Relaxed point defects in CsCdAl2As3 (Ama2)

Each is one defect in a periodic cell, named by the atoms that it adds and removes. Nearby atoms may have rearranged, and its site needn't be the most stable one. Unless it was free, the lattice is the bulk crystal's, which may come from another functional.

One Cd vacancy (Al24As36Cd11Cs12), relaxed in r2SCAN:
83
Lattice="0 0 -10.3345 -14.357 0 0 14.357 15.2559 15.5018" pbc="T T T"
As -14.27 0.071 -7.576
As -10.855 0.071 -7.576
Al -9.025 1.236 -6.394
Al -1.743 1.236 -6.394
Cs 1.795 2.622 -5.279
Cs -5.384 2.614 -5.162
As -8.948 1.14 -3.93
As -1.82 1.14 -3.93
Cd -5.384 6.372 -3.853
Cd -8.997 3.79 -3.846
Cd -1.771 3.79 -3.846
Cd 1.795 6.351 -3.846
Al -10.811 0.065 -2.713
Al 0.043 0.065 -2.713
As -7.178 5.079 -2.363
As -3.589 5.079 -2.363
As 0.004 5.083 -2.334
As 3.585 5.083 -2.334
As -12.562 1.374 -1.586
As -5.384 1.3 -1.419
Al -5.384 3.825 -1.206
Al 1.795 3.808 -1.151
Al -1.798 6.336 -1.212
Al 5.387 6.336 -1.212
Cs -5.384 7.699 0.013
Cs 1.795 7.674 0.011
Cs -9.205 2.384 0.081
Cs -1.562 2.384 0.081
Cd -5.384 1.292 1.299
As 1.795 3.8 1.297
As -5.384 3.948 1.263
As -1.79 6.221 1.253
As 5.379 6.221 1.253
Cd -1.797 8.875 1.32
Cd 5.386 8.875 1.32
Cd 1.795 11.428 1.321
Cd 8.973 11.464 1.323
Al -7.197 5.071 2.514
Al -3.571 5.071 2.514
Al 0.062 5.066 2.454
Al 3.528 5.066 2.454
As -3.585 10.178 2.813
As -0.006 10.159 2.817
As 3.595 10.159 2.817
As 7.174 10.178 2.813
As -9 3.789 3.751
As -1.767 3.789 3.751
As -5.384 6.387 3.751
As 1.795 6.39 3.769
Al -5.384 8.92 3.955
Al 1.795 8.914 3.963
Al -1.783 11.45 3.952
Al 5.372 11.45 3.952
Cs -1.771 7.525 5.168
Cs 5.361 7.525 5.168
Cs 8.973 12.815 5.189
Cs 1.795 13.043 5.211
As -5.384 9.037 6.424
As 1.795 9.018 6.425
As -1.789 11.316 6.419
As 5.378 11.316 6.419
Cd 5.313 13.982 6.502
Cd 12.634 13.982 6.502
Al -3.582 10.177 7.677
Al 0.011 10.176 7.672
Al 3.578 10.176 7.672
Al 7.171 10.177 7.677
As 7.168 15.253 7.959
As 10.779 15.253 7.959
As -1.795 8.876 8.922
As 5.384 8.876 8.922
As 1.795 11.468 8.919
As 8.973 11.47 8.925
Al 1.795 14.018 9.12
Al 8.973 13.999 9.121
Cs -1.75 12.659 10.35
Cs 5.339 12.659 10.35
As 1.795 14.051 11.592
As 8.973 14.115 11.593
Al 7.169 15.253 12.853
Al 10.777 15.253 12.853
As 5.354 13.975 14.084
As 12.593 13.975 14.084
